Relaxed structures from a DFT study of gaseous Sn(OtBu)3; name: tris(tert-butoxo)tin

They can include metastable forms and fragments. An ion may have rearranged or come apart. Learned potentials proposed many of the starting structures.

The neutral form of Sn(OtBu)3 (12 C, 27 H, 3 O and 1 Sn atoms, doublet), relaxed in ωB97X-D3(BJ):
43
pbc="F F F"
Sn 1.062 0.404 0.358
C -1.571 3.753 0.414
C -1.152 2.385 0.958
C -0.474 2.539 2.324
C -2.358 1.446 1.059
O -0.231 1.849 -0.003
H -0.695 4.414 0.33
H -2.016 3.64 -0.587
H -2.312 4.23 1.075
H -0.195 1.553 2.733
H 0.429 3.163 2.232
H -1.151 3.018 3.048
H -2.822 1.323 0.068
H -3.115 1.85 1.75
H -2.041 0.458 1.425
C 1.736 1.229 -2.746
C 1.011 -0.116 -2.626
C 1.64 -1.146 -3.568
C -0.483 0.05 -2.92
O 1.163 -0.653 -1.304
H 2.797 1.115 -2.471
H 1.687 1.612 -3.777
H 1.269 1.982 -2.09
H 2.709 -1.27 -3.338
H 1.538 -0.832 -4.619
H 1.144 -2.121 -3.444
H -0.645 0.412 -3.948
H -0.997 -0.917 -2.807
H -0.93 0.771 -2.22
C 1.782 -2.608 1.446
C 0.334 -2.196 1.733
C -0.066 -2.607 3.152
C -0.616 -2.811 0.701
O 0.199 -0.768 1.689
H 1.91 -3.697 1.551
H 2.065 -2.338 0.415
H 2.466 -2.111 2.153
H -1.091 -2.269 3.368
H 0.612 -2.147 3.887
H -0.025 -3.702 3.272
H -1.649 -2.488 0.902
H -0.336 -2.487 -0.313
H -0.581 -3.912 0.739

The cation of Sn(OtBu)3 (12 C, 27 H, 3 O and 1 Sn atoms, charge +1, singlet), relaxed in ωB97X-D3(BJ):
43
pbc="F F F"
Sn 0.011 -0.02 0.024
C -2.571 -1.277 1.709
C -2.701 -1.141 0.196
C -3.479 -2.301 -0.416
C -3.281 0.209 -0.211
O -1.353 -1.263 -0.399
H -1.988 -0.443 2.137
H -2.091 -2.233 1.971
H -3.562 -1.252 2.184
H -3.01 -3.261 -0.155
H -4.51 -2.301 -0.032
H -3.514 -2.209 -1.511
H -3.304 0.306 -1.307
H -2.698 1.042 0.222
H -4.311 0.315 0.163
C 1.029 -1.04 -2.963
C 1.986 -1.222 -1.79
C 3.436 -0.979 -2.195
C 1.805 -2.573 -1.107
O 1.711 -0.161 -0.799
H 1.136 -0.034 -3.397
H 1.242 -1.776 -3.752
H -0.019 -1.198 -2.653
H 4.1 -1.061 -1.323
H 3.744 -1.726 -2.941
H 3.552 0.022 -2.636
H 2.461 -2.652 -0.227
H 0.755 -2.729 -0.799
H 2.059 -3.391 -1.797
C 1.91 1.61 2.209
C 0.721 2.352 1.608
C 0.048 3.268 2.625
C 1.095 3.097 0.332
O -0.324 1.36 1.276
H 2.687 2.321 2.526
H 2.375 0.934 1.47
H 1.598 1.03 3.091
H -0.262 2.699 3.513
H 0.752 4.052 2.941
H -0.837 3.75 2.186
H 0.207 3.569 -0.115
H 1.563 2.419 -0.405
H 1.829 3.887 0.547

The anion of Sn(OtBu)3 (12 C, 27 H, 3 O and 1 Sn atoms, charge -1, singlet), relaxed in ωB97X-D3(BJ):
43
pbc="F F F"
Sn -0.29 0.709 -1.543
C -1.654 -1.234 1.097
C -2.629 -0.759 0.008
C -3.603 -1.899 -0.338
C -3.421 0.457 0.521
O -1.955 -0.421 -1.181
H -0.936 -0.438 1.331
H -1.08 -2.103 0.741
H -2.195 -1.517 2.018
H -3.039 -2.766 -0.72
H -4.191 -2.217 0.542
H -4.297 -1.568 -1.128
H -4.124 0.796 -0.258
H -2.721 1.278 0.74
H -3.997 0.214 1.433
C 2.888 -1.002 -2.117
C 1.804 -1.555 -1.171
C 2.474 -2.361 -0.045
C 0.86 -2.482 -1.961
O 1.103 -0.504 -0.57
H 3.566 -0.34 -1.555
H 3.485 -1.807 -2.582
H 2.42 -0.407 -2.918
H 1.703 -2.751 0.638
H 3.067 -3.208 -0.435
H 3.138 -1.7 0.536
H 0.045 -2.831 -1.309
H 0.395 -1.939 -2.8
H 1.396 -3.357 -2.371
C 1.017 1.569 2.007
C 0.549 2.498 0.872
C -0.028 3.794 1.467
C 1.753 2.844 -0.024
O -0.479 1.877 0.145
H 1.823 2.03 2.607
H 1.376 0.625 1.572
H 0.169 1.345 2.676
H -0.909 3.554 2.085
H 0.711 4.325 2.093
H -0.355 4.465 0.656
H 1.427 3.47 -0.872
H 2.203 1.921 -0.423
H 2.529 3.394 0.538
